Relaxed structures: MnRh on amorphous Al2O3

The learned potential PET-MAD made the oxide and the electrode by melting and quenching. DFT then relaxed the atoms toward forces of 0.1 eV/Å.

A periodic stack of oxide and electrode (Al58Mn47O87Rh47), relaxed in r2SCAN:
239
Lattice="10.5 0 0 0 10.5 0 0 0 26.6171" pbc="T T T"
O 10.05 10.059 0.016
O 7.476 8.38 0.259
Al 9.871 3.252 0.451
O 1.807 5.887 0.581
O 6.892 5.692 0.804
Al 0.158 6.269 0.793
O 1.144 3.139 1.099
O 4.235 1.671 1.234
O 9.016 1.823 1.206
O 4.036 4.55 1.214
O 6.486 3.173 1.373
O 9.78 4.831 1.448
O 2.341 9.514 1.464
O 6.592 0.157 1.58
Al 9.872 0.285 1.638
Al 4.805 10.379 1.609
Al 7.343 1.702 1.771
Al 7.165 8.971 1.939
Al 4.816 3.137 1.993
Al 2.731 5.49 1.98
O 0.142 7.595 2.03
O 5.376 8.608 2.127
O 0.767 1.004 2.339
Al 1.691 8.278 2.513
O 8.886 9.566 2.516
Al 6.871 5.882 2.575
O 2.962 7.106 2.757
O 7.686 7.43 2.835
Al 1.22 2.817 2.876
Al 2.255 0.299 3.03
Al 9.464 4.654 3.188
O 4.032 0.088 3.25
Al 9.341 7.844 3.325
O 2.021 4.6 3.366
O 7.74 4.559 3.365
O 5.34 6.016 3.422
Al 4.569 7.618 3.356
O 7.449 1.824 3.496
O 5.191 3.357 3.694
O 10.232 3.208 3.826
O 2.289 1.89 3.928
O 1.406 9.407 3.866
O 9.807 6.136 3.957
Al 6.971 3.32 4.427
Al 4.742 4.733 4.812
O 4.467 8.588 4.831
Al 7.843 0.858 4.936
Al 4.718 10.352 4.889
O 9.624 0.527 5.063
O 9.732 8.251 5.074
Al 2.25 5.167 5.165
O 6.375 0.092 5.268
Al 0.277 9.653 5.289
Al 9.95 2.296 5.388
O 3.718 6.172 5.383
Al 2.562 2.21 5.648
O 3.304 3.794 5.613
O 6.257 4.437 5.643
O 8.184 2.52 5.684
Al 9.956 6.543 5.682
O 3.541 0.722 6.001
O 1.027 5.934 6.079
O 0.912 2.469 6.3
Al 4.493 7.561 6.284
O 8.698 5.674 6.539
O 6.088 7.075 6.593
O 1.265 9.723 6.662
Al 6.927 5.609 6.773
Al 2.788 10.191 7.317
O 3.925 8.759 7.481
Rh 7.145 2.306 8.414
Rh 10.444 3.218 8.427
Rh 1.377 5.844 8.369
Mn 8.866 5.415 8.454
Rh 4.579 2.671 8.884
Rh 6.305 4.753 8.991
Rh 9.847 7.411 9.075
Rh 1.511 8.783 9.207
Rh 3.972 6.561 9.26
Rh 7.263 7.101 9.297
Mn 4.049 9.11 9.382
Rh 7.554 9.56 9.442
Rh 3.038 0.692 9.64
Rh 0.556 0.97 9.699
Rh 2.146 3.502 9.761
Mn 8.435 3.769 9.759
Mn 0.032 5.049 10.063
Mn 9.8 9.566 10.063
Rh 8.461 1.274 10.387
Mn 4.291 4.507 10.44
Rh 5.728 0.621 10.458
Mn 6.315 2.965 10.616
Mn 2.142 5.862 10.7
Rh 5.577 8.38 10.842
Mn 10.383 2.918 10.95
Mn 2.896 7.958 11.103
Mn 4.032 2.397 11.231
Rh 8.555 5.988 11.27
Rh 6.059 5.902 11.4
Rh 0.295 7.452 11.448
Mn 1.331 9.713 11.433
Mn 1.796 1.87 11.802
Rh 8.341 8.749 11.882
Mn 10.153 0.608 12.101
Rh 3.59 10.447 12.081
Rh 8.285 3.235 12.181
Mn 2.536 4.097 12.162
Rh 0.04 4.792 12.522
Mn 5.856 2.082 12.642
Mn 4.968 4.223 12.583
Rh 7.851 0.672 12.894
Rh 4.465 7.331 13.054
Rh 5.82 9.694 13.061
Rh 1.971 6.35 13.248
Mn 0.009 9 13.335
Mn 2.278 8.779 13.362
Mn 6.857 7.418 13.462
Mn 1.589 0.549 13.567
Mn 10.374 2.53 13.611
Rh 7.436 5.072 13.611
Mn 9.275 7.024 13.597
Rh 3.522 2.194 13.739
Mn 1.526 3.753 14.229
Mn 3.691 5.016 14.192
Mn 8.014 9.092 14.384
Rh 9.788 0.383 14.686
Rh 8.129 2.525 14.833
Mn 6.143 0.766 14.939
Rh 5.613 3.345 14.902
Mn 5.572 6.021 14.9
Rh 3.842 10.153 14.911
Rh 9.704 4.822 15.039
Mn 0.618 7.327 15.036
Mn 5.75 8.494 15.202
Rh 3.242 7.411 15.312
Mn 7.932 6.705 15.516
Mn 1.359 9.435 15.518
Rh 1.815 1.65 15.739
Mn 1.577 5.502 15.728
Mn 3.204 3.715 15.904
Mn 9.545 8.628 15.908
Mn 7.305 4.583 16.038
Mn 7.694 0.015 16.28
Mn 10.101 2.238 16.292
Mn 4.412 1.705 16.351
Mn 6.727 2.238 16.899
Mn 5.686 6.429 16.935
Mn 0.211 0.143 17.003
Mn 5.472 10.28 16.956
Rh 9.873 6.344 17.201
Rh 7.343 8.277 17.238
Rh 0.946 3.97 17.329
Mn 8.793 3.655 17.356
Rh 3.444 5.692 17.368
Rh 1.587 7.841 17.361
Rh 2.711 10.414 17.397
Mn 5.277 3.949 17.461
Rh 4.312 8.33 17.565
Rh 8.668 1.189 18.032
Mn 3.332 3.21 18.085
Rh 7.518 5.622 18.227
Rh 9.712 9.025 18.261
Rh 5.101 1.619 18.668
Mn 7.278 3.246 18.867
Al 9.85 4.853 19.384
O 3.825 8.229 19.622
Al 2.777 5.518 19.714
O 2.594 3.688 19.799
O 6.619 4.601 19.986
O 8.026 2.146 20.236
Al 5.332 8.91 20.154
O 6.855 9.831 20.223
O 9.556 8.432 20.368
O 10.414 3.532 20.494
O 1.752 6.848 20.485
O 6.354 7.393 20.458
Al 7.851 8.398 20.674
O 0.554 1.25 20.901
Al 5.757 5.775 20.876
Al 7.063 0.888 21.017
Al 1.589 2.865 20.979
O 9.771 5.793 20.991
O 3.987 5.716 21.095
Al 0.161 7.318 21.147
Al 3.068 8.027 21.227
Al 9.493 1.974 21.263
O 5.534 1.421 21.579
O 1.819 9.204 21.759
O 4.553 9.229 21.757
O 8.575 0.496 21.943
O 2.625 1.723 21.998
Al 1.452 0.376 22.086
O 1.666 4.369 22.224
Al 10.368 4.567 22.187
O 7.739 8.336 22.458
Al 4.24 1.98 22.581
O 6.211 5.727 22.64
Al 3.17 5.188 22.738
O 9.826 2.915 22.754
O 4.455 3.709 22.908
O 2.913 7.263 22.913
O 0.167 7.437 22.991
Al 5.107 9.869 23.325
Al 8.396 9.905 23.344
Al 6.624 7.304 23.353
Al 1.496 8.542 23.458
Al 6.008 4.22 23.597
O 7.356 3.071 23.671
O 0.77 10.345 23.671
O 6.722 10.442 23.72
O 9.611 5.153 23.771
O 4.288 0.847 24.003
O 5.233 8.193 24.029
Al 9.124 3.462 24.28
Al 9.395 6.882 24.265
Al 7.191 1.464 24.5
O 3.3 5.516 24.506
O 9.109 8.764 24.481
O 8.868 0.919 24.581
Al 3.741 7.289 24.645
O 7.503 6.718 24.758
Al 0.056 0.659 25.149
O 2.422 8.532 25.064
O 5.723 4.488 25.329
O 0.168 2.621 25.45
O 3.415 3.013 25.71
O 6.204 1.87 25.825
O 1.771 0.755 25.944
Al 4.501 1.46 25.881
O 8.523 3.753 25.969
Al 4.056 4.844 25.971
O 9.903 7.037 26.041
O 4.707 6.76 26.119
Al 1.835 2.496 26.222
Al 6.484 6.981 26.247
Al 9.089 8.643 26.198
Al 2.629 9.761 26.349
O 4.322 10.2 26.446
Al 6.907 4.075 26.556

A periodic stack of oxide and electrode (Al58Mn47O87Rh47), relaxed in r2SCAN:
239
Lattice="10.5 0 0 0 10.5 0 0 0 26.9496" pbc="T T T"
O 6.423 3.998 0.281
O 9.207 4.989 0.313
Al 3.074 6.319 0.288
Al 0.497 0.964 0.483
Al 6.001 2.287 0.526
O 6.653 6.488 0.472
O 4.22 1.851 0.623
O 3.11 4.625 0.641
Al 3.745 0.106 0.836
Al 2.888 3.004 0.922
O 1.908 10.315 0.858
O 1.223 6.565 1.1
Al 1.322 8.391 1.137
Al 5.878 8.028 1.186
Al 7.635 5.203 1.267
O 9.939 8.664 1.33
Al 10.326 5.667 1.532
O 4.271 7.144 1.524
O 5.128 9.835 1.66
O 10.362 1.587 2.008
O 6.408 1.771 2.18
O 8.869 6.426 2.319
O 2.51 2.772 2.648
O 0.408 4.51 2.707
O 6.819 8.1 2.666
O 8.287 10.197 2.665
Al 6.497 10.492 2.718
O 2.136 8.403 2.78
Al 8.669 8.376 2.761
O 7.401 4.47 2.873
Al 0.747 2.802 2.992
Al 3.474 7.167 3.126
Al 9.431 0.868 3.522
Al 6.707 2.959 3.519
O 2.868 5.577 3.575
Al 3.267 3.88 3.904
Al 8.214 5.811 3.991
O 8.087 2.022 4.176
O 4.948 3.211 4.231
Al 0.94 5.376 4.323
Al 1.271 8.826 4.267
O 10.36 9.891 4.325
O 6.116 10.001 4.336
O 0.214 1.942 4.401
O 8.557 7.714 4.431
O 4.477 7.816 4.457
Al 6.322 8.026 4.475
O 9.669 5.18 4.82
O 6.593 6.182 4.797
O 1.004 7.132 4.819
O 1.77 3.887 5.004
O 2.399 9.531 5.418
Al 1.022 2.46 5.918
Al 3.734 8.452 5.943
Al 8.143 2.187 6.036
Al 4.784 2.67 6.044
O 7.663 3.934 5.981
O 8.473 0.372 6.144
O 3.148 1.943 6.092
Al 6.391 10.318 6.074
O 6.235 1.632 6.223
Al 8.458 7.808 6.238
O 6.873 8.577 6.203
Al 10.091 10.19 6.184
Al 6.537 5.275 6.394
O 0.951 0.762 6.649
Al 9.316 4.759 6.578
O 4.577 9.9 6.612
Al 2.804 0.312 6.733
O 9.916 2.97 6.737
O 5.008 4.31 6.668
Al 0.963 7.185 6.678
O 10.088 8.459 6.687
O 2.719 7.323 6.802
O 8.157 6.214 6.884
O 0.311 5.643 7.117
Rh 6.864 2.287 8.422
Rh 3.824 6.73 8.517
Mn 4.791 4.345 8.597
Rh 0.884 0.311 8.79
Mn 9.684 2.393 8.827
Rh 6.562 6.318 8.791
Rh 4.28 9.916 8.839
Rh 0.507 5.214 9.184
Rh 8.639 0.197 9.255
Rh 8.242 4.398 9.325
Rh 4.462 2.089 9.477
Mn 2.948 4.815 9.696
Mn 2.134 8.813 9.742
Mn 6.307 0.451 9.818
Rh 1.629 2.768 9.842
Rh 8.945 6.876 9.873
Rh 6.71 8.57 10.046
Mn 1.629 6.994 10.228
Mn 6.131 3.688 10.326
Mn 4.276 7.979 10.323
Mn 4.947 5.721 10.517
Rh 2.755 0.583 10.645
Mn 7.983 2.258 10.562
Mn 9.981 3.592 10.695
Rh 10.368 9.068 10.663
Rh 10.262 1.214 11.078
Mn 7.146 5.841 11.176
Rh 3.862 3.566 11.63
Mn 5.194 9.953 11.583
Mn 5.884 1.819 11.679
Rh 1.373 4.732 11.714
Rh 7.712 10.31 11.708
Mn 3.225 6.385 11.806
Mn 8.256 7.857 11.921
Rh 9.435 5.536 12.199
Rh 2.978 8.853 12.172
Rh 5.576 7.511 12.327
Mn 1.728 2.213 12.547
Mn 1.191 10.433 12.477
Mn 3.952 0.92 12.578
Rh 0.855 7.328 12.629
Rh 7.134 3.859 12.671
Mn 10.339 3.181 12.919
Rh 8.577 1.651 13.185
Mn 4.98 5.244 13.207
Rh 9.601 9.269 13.387
Rh 7.45 6.365 13.712
Mn 6.264 0.597 13.79
Mn 2.817 4.277 13.768
Mn 6.947 8.963 13.768
Rh 4.878 2.798 13.973
Mn 0.759 5.287 14.105
Rh 3.056 6.827 14.189
Mn 0.194 0.895 14.322
Rh 4.471 9.478 14.251
Mn 9.742 6.995 14.527
Rh 1.668 9.14 14.495
Rh 2.736 1.091 14.572
Rh 8.989 4.153 14.683
Mn 7.121 2.358 14.963
Mn 0.961 3.013 14.953
Mn 8.349 0.236 15.121
Mn 6.461 4.586 15.152
Rh 5.643 7.297 15.338
Mn 4.27 5.101 15.521
Mn 8.139 8.318 15.588
Mn 4.986 1.022 15.81
Mn 10.175 9.283 15.831
Mn 3.07 3.12 15.875
Mn 1.977 5.11 15.971
Mn 0.951 7.247 16.087
Mn 6.331 9.78 16.061
Mn 9.383 2.055 16.179
Mn 7.961 6.094 16.185
Mn 10.185 5.327 16.429
Rh 3.225 9.743 16.542
Mn 5.42 3.058 16.6
Rh 0.977 0.857 16.689
Mn 7.861 3.612 16.898
Rh 3.405 7.066 16.869
Mn 7.317 1.43 17.008
Rh 0.937 3.415 17.473
Rh 5.876 5.502 17.53
Rh 8.567 9.962 17.482
Rh 3.464 1.701 17.728
Rh 9.525 7.339 17.68
Rh 6.822 7.92 17.722
Rh 3.562 4.445 17.828
Rh 1.061 8.938 17.788
Mn 5.484 0.498 18.048
Rh 1.314 6.041 18.224
Mn 4.69 9.269 18.157
Rh 8.34 5.214 18.478
Rh 6.257 2.902 18.72
O 0.76 2.805 19.554
O 3.882 8.89 19.834
O 6.796 7.571 20.009
Al 0.081 1.384 20.298
O 2.087 5.312 20.308
Al 6.366 5.362 20.274
O 0.907 10.24 20.309
O 5.942 3.63 20.617
Al 0.805 6.626 20.632
Al 5.188 7.956 20.639
Al 2.417 9.412 20.694
O 9.129 0.55 20.831
O 4.796 6.178 20.841
O 9.843 7.708 20.807
Al 0.967 3.803 21.052
Al 8.104 7.42 21.174
Al 9.809 9.481 21.311
O 1.974 7.828 21.424
Al 3.545 4.993 21.471
O 6.899 1.13 21.784
O 10.285 2.478 21.817
O 2.533 3.459 21.829
O 7.458 5.883 21.82
O 0.245 5.32 21.903
O 5.503 9.173 21.884
Al 5.948 2.611 22.121
O 8.213 8.887 22.148
Al 8.585 1.79 22.238
O 2.795 10.323 22.207
O 4.756 3.986 22.731
Al 7.063 10.102 22.69
O 7.554 3.248 22.848
O 4.614 1.459 22.935
O 0.143 9.741 22.876
Al 4.47 10.095 22.979
O 3.242 5.91 23.066
Al 2.501 7.459 23.059
Al 3.393 2.698 23.167
Al 1.496 0.27 23.346
Al 7.499 4.928 23.319
Al 0.148 5.627 23.613
O 8.425 0.704 23.757
O 1.851 1.866 23.921
O 0.913 7.219 23.883
O 3.566 8.603 23.895
O 5.977 9.976 24.13
Al 4.338 5.047 24.206
O 8.976 5.387 24.23
Al 0.096 8.747 24.358
O 6.199 5.179 24.551
O 3.369 3.616 24.773
O 1.46 9.843 24.921
O 0.702 4.53 24.954
Al 1.736 3.109 25.191
Al 8.456 1.297 25.405
O 9.391 8.325 25.453
Al 2.954 9.075 25.461
O 9.193 2.783 25.597
Al 9.52 4.409 25.632
O 4.249 6.046 25.806
Al 6.026 10.139 25.837
O 6.771 1.232 26.233
O 4.258 10.031 26.169
Al 5.841 5.435 26.27
O 9.529 0.326 26.561
O 2.461 7.976 26.678
O 1.524 2.362 26.816
O 7.028 9.078 26.91
Al 8.892 9.153 26.852

A periodic stack of oxide and electrode (Al58Mn47O87Rh47), relaxed in r2SCAN:
239
Lattice="10.5 0 0 0 10.5 0 0 0 27.142" pbc="T T T"
O 4.557 5.003 0.023
O 5.15 2.048 0.135
O 7.384 3.629 0.247
O 0.309 7.021 0.169
Al 6.401 8.343 0.367
O 6.514 10.052 0.363
Al 5.689 3.722 0.505
O 0.976 1.325 0.731
O 8.149 7.867 0.747
Al 1.177 3.093 0.915
Al 3.013 5.002 0.926
Al 6.256 1 1.186
O 4.923 8.012 1.241
O 1.119 9.205 1.262
Al 8.456 3.216 1.543
O 2.776 3.371 1.712
O 10.23 3.594 1.824
O 7.935 1.471 1.856
Al 0.94 7.48 1.941
O 2.277 6.219 1.958
Al 1.335 0.225 2.136
O 5.365 3.774 2.291
Al 8.302 7.432 2.47
O 9.877 6.633 2.629
O 5.26 1.144 2.683
O 6.718 6.668 2.702
Al 3.953 2.532 2.787
O 8.124 4.44 2.75
O 2.837 0.696 2.886
Al 5.131 7.486 2.858
Al 8.632 0.289 3.009
Al 6.465 4.929 3.117
O 10.41 0.306 3.157
Al 9.941 4.874 3.289
O 8.138 9.057 3.26
O 4.344 6.117 3.626
Al 4.294 10.487 3.627
Al 2.533 6.173 3.781
O 1.583 7.787 3.783
O 4.921 8.848 4.013
O 1.104 5.057 4.122
O 3.449 2.961 4.48
O 8.473 0.886 4.649
O 6.369 4.898 4.838
O 9.323 4.42 4.946
Al 10.412 0.439 4.978
O 8.236 6.973 5.117
Al 8.225 8.671 5.081
O 0.377 2.109 5.221
O 4.362 0.559 5.277
Al 0.889 8.431 5.325
O 9.816 9.282 5.42
O 1.563 10.108 5.505
Al 1.93 2.845 5.577
Al 7.921 5.341 5.589
Al 4.759 5.533 5.576
O 2.965 5.778 5.578
Al 4.522 2.326 5.915
Al 1.268 5.542 5.929
Al 5.317 8.72 5.852
O 6.937 9.596 5.959
Al 7.527 0.858 6.144
Al 9.675 3.21 6.231
O 5.513 7.017 6.246
Al 2.978 0.104 6.437
O 0.697 7.086 6.414
O 6.221 1.97 6.471
O 4.844 4.006 6.615
O 2.902 1.883 6.733
O 0.918 3.98 6.658
O 3.867 9.109 6.793
O 8.922 1.68 6.994
O 7.997 4.207 6.982
Al 6.386 3.499 7.531
Rh 6.222 6.706 8.328
Mn 3.453 8.559 8.529
Rh 0.823 7.308 8.678
Rh 8.737 7.335 8.699
Mn 9.392 1.797 8.834
Rh 1.008 3.213 8.853
Rh 9.804 9.967 8.897
Mn 1.663 9.52 9.326
Rh 8.2 4.496 9.482
Rh 3.602 6.422 9.539
Mn 2.051 1.161 9.6
Mn 3.474 3.579 9.57
Mn 5.553 4.961 9.761
Mn 5.896 2.825 9.938
Mn 3.942 9.919 9.925
Mn 5.603 8.127 10.035
Mn 7.979 1.865 10.104
Mn 7.933 8.86 10.191
Rh 6.236 0.103 10.393
Rh 1.499 5.258 10.429
Mn 3.915 1.695 10.578
Mn 9.837 6.435 10.611
Mn 7.368 6.509 10.656
Mn 10.081 3.493 10.798
Mn 1.756 7.696 10.827
Mn 10.393 8.996 10.96
Rh 0.08 1.062 11.069
Mn 1.783 3.009 11.177
Mn 3.829 8.195 11.424
Mn 6.796 4.2 11.533
Mn 2.128 10.09 11.519
Mn 5.114 6.191 11.652
Rh 4.171 3.89 11.927
Mn 6.557 8.577 12.032
Mn 8.874 5.105 12.054
Mn 8.751 7.774 12.117
Rh 8.428 10.284 12.205
Rh 5.963 1.919 12.284
Rh 8.575 2.461 12.378
Rh 4.546 10.189 12.533
Rh 2.837 6.142 12.627
Rh 2.917 1.637 12.853
Rh 0.706 4.716 12.876
Rh 0.629 7.599 12.912
Mn 0.497 2.273 13.234
Rh 6.956 6.333 13.184
Mn 0.397 10.165 13.176
Rh 4.72 7.775 13.649
Rh 6.845 3.778 13.913
Rh 6.555 0.145 14.147
Mn 9.472 6.345 14.146
Rh 2.516 9.336 14.117
Mn 9.306 8.924 14.242
Mn 9.339 0.992 14.257
Rh 4.615 5.066 14.256
Mn 4.769 2.545 14.366
Mn 2.601 3.465 14.373
Rh 9.408 3.741 14.56
Mn 7.164 8.203 14.747
Mn 1.326 1.025 14.878
Mn 1.868 5.529 14.967
Mn 3.745 0.719 15.075
Mn 7.602 2.067 15.433
Mn 0.692 7.749 15.377
Mn 3.197 7.319 15.509
Rh 7.655 5.702 15.616
Rh 5.062 9.191 15.804
Mn 5.482 6.692 15.905
Mn 10.28 5.526 15.978
Mn 0.006 9.929 15.963
Rh 0.981 3.349 16.092
Mn 5.615 1.265 16.199
Rh 8.064 10.157 16.182
Mn 9.575 1.737 16.414
Mn 8.977 7.695 16.358
Rh 5.987 3.695 16.487
Rh 3.502 2.655 16.655
Rh 3.759 5.21 16.728
Rh 2.184 9.018 16.902
Mn 6.861 8.053 17.031
Rh 1.528 0.979 17.339
Rh 8.502 4 17.316
Rh 1.593 6.455 17.357
Rh 3.896 0.286 17.602
Mn 0.049 8.325 17.726
Rh 4.344 7.609 17.784
Rh 7.473 1.737 17.851
Rh 6.701 5.877 18
Rh 9.719 0.103 18.241
Rh 6.264 9.955 18.192
Rh 1.997 4.094 18.302
Rh 9.571 6.114 18.286
Rh 10.414 2.716 18.46
Rh 8.432 8.315 18.841
Al 8.079 3.635 19.923
O 4.353 7.401 20.006
O 2.63 4.694 20.248
O 6.037 9.929 20.265
O 9.582 2.841 20.4
O 6.677 2.461 20.536
Al 3.013 6.378 20.456
O 1.567 7.359 20.662
Al 9.309 6.454 20.804
Al 4.817 8.838 20.899
O 3.272 9.843 20.947
O 1.599 1.964 20.987
Al 6.916 0.723 21.067
O 8.16 5.058 21.14
O 8.73 8.108 21.133
Al 1.7 9.011 21.141
O 0.39 10.182 21.105
Al 10.346 1.532 21.285
O 4.012 2.356 21.363
Al 2.527 3.416 21.376
O 8.62 0.586 21.464
Al 2.952 0.945 21.588
Al 9.37 9.542 21.829
Al 5.554 3.089 21.874
O 5.582 4.856 21.992
O 3.192 6.271 22.296
O 10.32 6.29 22.361
O 5.153 8.24 22.567
O 6.104 0.428 22.663
Al 7.343 4.844 22.714
Al 1.536 6.81 22.725
O 7.285 2.994 22.885
Al 4.921 6.325 22.902
O 1.598 8.561 22.881
O 10.404 2.182 23.056
O 2.295 0.607 23.21
O 2.323 3.546 23.169
O 6.772 6.32 23.546
O 9.777 9.7 23.569
Al 8.853 2.702 23.683
O 5.082 2.861 23.71
Al 6.298 1.595 24.003
O 8.878 4.487 23.958
Al 9.863 5.918 24.034
Al 5.499 9.462 23.953
Al 1.078 9.873 23.982
Al 1.573 2.039 24.052
Al 3.719 3.769 24.285
O 4.338 5.456 24.503
O 1.059 6.096 24.507
O 7.228 9.087 24.564
O 8.039 1.372 24.652
Al 7.31 7.331 24.829
Al 8.667 10.197 24.877
O 5.21 0.498 24.953
O 0.749 0.884 25.15
O 4.476 8.367 25.08
O 9.02 7.05 25.182
O 3.001 2.499 25.358
O 1.455 8.969 25.494
Al 4.611 6.469 25.955
Al 4.048 1.209 26.084
Al 3.099 8.751 26.092
Al 1.401 6.186 26.225
O 6.298 7.03 26.237
O 9.581 9.7 26.342
O 2.967 6.961 26.536
Al 0.956 10.385 26.637
Al 9.474 7.967 26.712
O 3.053 10.412 26.729
O 1.611 4.554 26.979

A periodic stack of oxide and electrode (Al58Mn47O87Rh47), relaxed in r2SCAN:
239
Lattice="10.5 0 0 0 10.5 0 0 0 27.6154" pbc="T T T"
O 4.708 3.373 0.006
Al 3.859 1.807 0.156
Al 9.535 5.919 0.352
O 5.82 8.065 0.36
O 5.105 0.412 0.489
Al 9.897 10.208 0.517
Al 6.289 3.768 0.643
O 8.967 4.177 0.596
Al 2.416 6.17 0.592
O 1.281 10.159 0.643
Al 4.361 9.187 0.701
Al 6.8 0.558 0.923
O 7.205 2.291 0.925
O 8.343 6.954 0.939
O 9.943 1.413 0.951
O 0.688 5.792 0.967
O 3.048 7.71 1.188
Al 1.333 1.44 1.399
Al 6.744 6.945 1.49
O 5.903 5.313 1.59
Al 8.95 2.693 1.673
O 3.246 1.863 1.953
O 9.688 9.219 1.956
O 2.798 5.125 2.07
O 0.663 3.008 2.408
Al 1.054 4.746 2.472
O 4.247 9.493 2.495
O 7.009 10.215 2.521
Al 4.44 5.298 2.676
Al 3.276 8.08 2.893
Al 8.252 8.982 2.985
O 1.035 0.591 3.143
O 7.101 7.597 3.142
O 8.258 2.707 3.252
Al 0.422 9.444 3.255
O 4.508 6.887 3.415
Al 3.917 2.43 3.484
Al 5.503 10.183 3.586
O 1.738 8.297 3.729
O 4.804 4.007 3.788
O 5.379 1.442 3.866
O 0.188 5.176 3.864
Al 0.927 2.134 4.014
O 9.477 9.022 4.301
Al 7.114 2.041 4.371
O 2.487 2.904 4.487
Al 5.884 7.439 4.489
O 5.488 9.048 4.861
O 7.785 0.682 5.187
O 2.516 6.022 5.305
O 0.053 1.829 5.463
Al 5.405 4.353 5.518
Al 10.373 5.355 5.543
O 6.116 6.007 5.522
Al 1.761 7.559 5.463
O 6.768 3.236 5.681
Al 2.572 4.341 5.758
O 0.08 7.095 5.908
Al 9.415 8.416 5.957
Al 9.177 0.916 6.123
O 8.77 5.071 6.227
O 7.857 7.812 6.402
O 2.02 8.954 6.419
O 4.074 4.037 6.525
O 0.92 4.15 6.458
Al 7.415 6.18 6.805
O 9.858 9.905 6.808
Al 7.944 3.652 6.972
O 9.04 2.327 7.306
Al 0.383 2.617 7.256
Al 1.068 9.855 7.539
O 1.326 1.141 7.638
O 6.99 4.83 7.932
Rh 7.472 8.849 8.328
Rh 5.104 7.616 8.895
Rh 3.563 9.788 9.053
Rh 4.408 5.096 9.342
Mn 2.323 6.454 9.322
Rh 0.233 5.354 9.361
Mn 1.716 1.033 9.492
Rh 2.314 3.63 9.595
Rh 6.366 3.16 9.813
Mn 6.825 5.721 9.76
Rh 6.397 0.262 9.915
Rh 9.066 7.189 9.905
Rh 0.795 8.973 9.88
Rh 10.356 2.727 10.035
Mn 8.872 9.698 10.262
Mn 4.07 1.384 10.414
Mn 3.053 7.926 10.479
Mn 6.823 8.182 10.465
Rh 8.565 4.402 10.93
Mn 5.185 6.668 11.089
Mn 0.027 0.424 11.16
Rh 8.274 1.54 11.217
Mn 2.514 10.313 11.162
Mn 2.924 5.478 11.272
Mn 1.035 6.823 11.301
Mn 4.168 3.497 11.355
Rh 4.82 9.501 11.413
Mn 0.819 4.502 11.527
Rh 1.822 2.132 11.594
Mn 6.206 4.57 11.777
Mn 5.947 2.058 11.858
Mn 7.731 6.597 11.91
Mn 9.364 8.336 12.02
Mn 7.47 9.699 12.05
Rh 1.107 9.131 12.664
Rh 3.912 1.166 12.928
Rh 10.109 2.767 12.873
Mn 5.887 7.606 12.897
Rh 9.703 5.492 13.049
Rh 3.344 7.901 12.957
Mn 7.704 3.468 13.068
Mn 2.641 3.742 13.161
Rh 4.433 5.561 13.331
Mn 1.8 5.902 13.37
Mn 7.204 1.274 13.536
Rh 9.423 10.414 13.566
Mn 5.255 3.266 13.707
Rh 5.68 9.83 13.813
Rh 1.373 0.966 13.916
Rh 7.913 8.2 14.107
Rh 7.025 5.63 14.18
Rh 10.419 7.637 14.409
Mn 3.254 9.838 14.695
Mn 8.761 2.062 14.883
Mn 4.835 7.72 14.95
Mn 3.281 2.264 15.095
Mn 9.005 4.224 15.088
Mn 5.298 1.352 15.159
Mn 6.744 3.181 15.318
Rh 0.698 3.058 15.382
Rh 2.998 4.62 15.365
Mn 0.636 5.532 15.353
Rh 2.448 7.39 15.378
Mn 0.995 9.483 15.376
Rh 7.536 10.475 15.635
Mn 8.823 6.499 15.862
Mn 10.07 0.623 16.009
Rh 5.205 5.603 16.292
Mn 6.708 7.597 16.318
Mn 5.175 9.703 16.255
Mn 1.808 1.035 16.399
Mn 9.055 8.767 16.369
Mn 4.847 3.25 16.748
Rh 7.466 4.823 17.046
Mn 2.883 9.532 16.982
Mn 3.98 1.047 17.123
Rh 0.377 7.369 17.137
Rh 8.469 2.571 17.209
Mn 2.57 3.034 17.266
Rh 10.146 4.643 17.412
Rh 6.319 1.26 17.507
Rh 4.176 7.563 17.451
Rh 2.18 5.644 17.581
Mn 0.568 9.763 17.629
Mn 6.892 8.969 17.826
Rh 0.308 2.055 17.93
Rh 8.73 0.088 18.059
Rh 8.471 7.029 18.15
Mn 4.068 4.749 18.406
Rh 5.996 6.339 18.729
Rh 4.767 9.806 18.684
Rh 2.355 0.637 18.829
Rh 2.205 8.314 18.852
Rh 4.45 2.424 18.968
Al 10.045 4.74 19.966
O 8.802 6.082 20.124
Al 10.007 7.448 20.167
O 3.697 4.287 20.292
O 0.54 3.225 20.441
O 0.717 8.739 20.35
O 0.692 6.038 20.644
O 9.047 0.946 20.863
Al 2.296 3.247 20.892
O 6.448 6.575 20.893
O 2.585 1.51 20.977
Al 4.955 5.478 20.985
O 8.746 3.946 21.149
O 8.742 8.408 21.069
Al 9.659 2.465 21.34
Al 7.661 5.301 21.522
O 3.73 6.582 21.737
Al 2.007 6.045 21.805
Al 9.056 9.998 21.757
Al 1.368 9.108 21.892
Al 7.253 7.868 21.996
O 3.036 9.63 22.031
O 6.032 4.427 22.063
Al 3.615 0.888 22.265
O 2.058 4.336 22.336
O 5.634 8.365 22.64
O 1.619 7.537 22.748
Al 3.874 8.133 22.697
O 0.113 10.018 22.737
O 3.954 2.597 22.845
O 7.676 9.679 22.834
O 7.979 6.475 23.009
O 9.868 2.466 23.125
Al 5.575 3.23 23.344
O 4.683 0.248 23.562
Al 6.136 9.784 23.596
O 6.927 2.248 23.823
Al 2.995 4.023 23.866
O 10.407 5.471 24.054
Al 8.544 1.902 24.242
Al 0.053 3.721 24.223
O 2.603 5.787 24.364
Al 1.078 6.839 24.391
O 10.166 8.007 24.39
O 3.643 8.401 24.446
Al 10.468 9.794 24.511
Al 8.929 6.719 24.578
O 1.661 3.057 24.724
O 4.632 4.064 24.67
O 8.952 0.266 24.863
O 1.455 0.008 25.267
Al 4.138 10.069 25.271
O 9.221 3.136 25.382
O 5.919 9.53 25.398
Al 3.41 6.926 25.534
O 7.822 7.916 25.563
O 5.213 6.559 25.666
Al 2.07 1.653 25.765
O 3.772 1.235 25.909
O 1.699 7.517 26.056
Al 8.423 9.51 26.058
O 9.167 5.781 26.205
Al 6.167 7.902 26.17
Al 4.909 4.778 26.265
Al 8.432 4.212 26.484
O 10.146 9.312 26.574
O 6.715 4.447 26.66
Al 1.606 9.237 26.738
O 3.461 9.282 26.792
O 3.392 5.615 26.898
O 2.009 2.096 27.452
O 8.02 10.242 27.578
